Relaxed crystal structures

Pd3As2S6 (P-3m1), relaxed in rev-vdW-DF2:
{"group": "P-3m1", "cell": {"a": 7.2, "c": 4.919}, "sites": [["Pd", "3e", 0.5, 0, 0], ["As", "2d", "1/3", "2/3", 0.5519], ["S", "6i", 0.1825, 0.8175, 0.2604]]}

Pd2SiS4 (P4/nmm), relaxed in rev-vdW-DF2:
{"group": "P4/nmm", "origin": 2, "cell": {"a": 8.262, "c": 4.198}, "sites": [["Pd", "4d", 0, 0, 0], ["Si", "2b", 0.75, 0.25, 0.5], ["S", "8i", 0.25, 0.5185, 0.2679]]}

PdGeS3 (Pbam), relaxed in rev-vdW-DF2:
{"group": "Pbam", "cell": {"a": 13.703, "b": 9.216, "c": 3.485}, "sites": [["Pd", "4g", 0.1148, 0.0814, 0], ["Ge", "4h", 0.0777, 0.7314, 0.5], ["S", "4h", 0.0862, 0.2465, 0.5], ["S", "4h", 0.1708, 0.933, 0.5], ["S", "4g", 0.1257, 0.5931, 0]]}

PdGeS3 (Pnnm), relaxed in rev-vdW-DF2:
{"group": "Pnnm", "cell": {"a": 11.592, "b": 11.162, "c": 3.483}, "sites": [["Pd", "4g", 0.1457, 0.0303, 0], ["Ge", "4g", 0.0569, 0.7654, 0.5], ["S", "4g", 0.1273, 0.1691, 0.5], ["S", "4g", 0.201, 0.9011, 0.5], ["S", "4g", 0.075, 0.638, 0]]}

PdGeS3 (Pmma), relaxed in rev-vdW-DF2:
{"group": "Pmma", "cell": {"a": 7.373, "b": 3.489, "c": 8.324}, "sites": [["Pd", "2a", 0, 0, 0], ["Ge", "2f", 0.25, 0.5, 0.3185], ["S", "2e", 0.25, 0, 0.4896], ["S", "4j", 0.9802, 0.5, 0.1868]]}
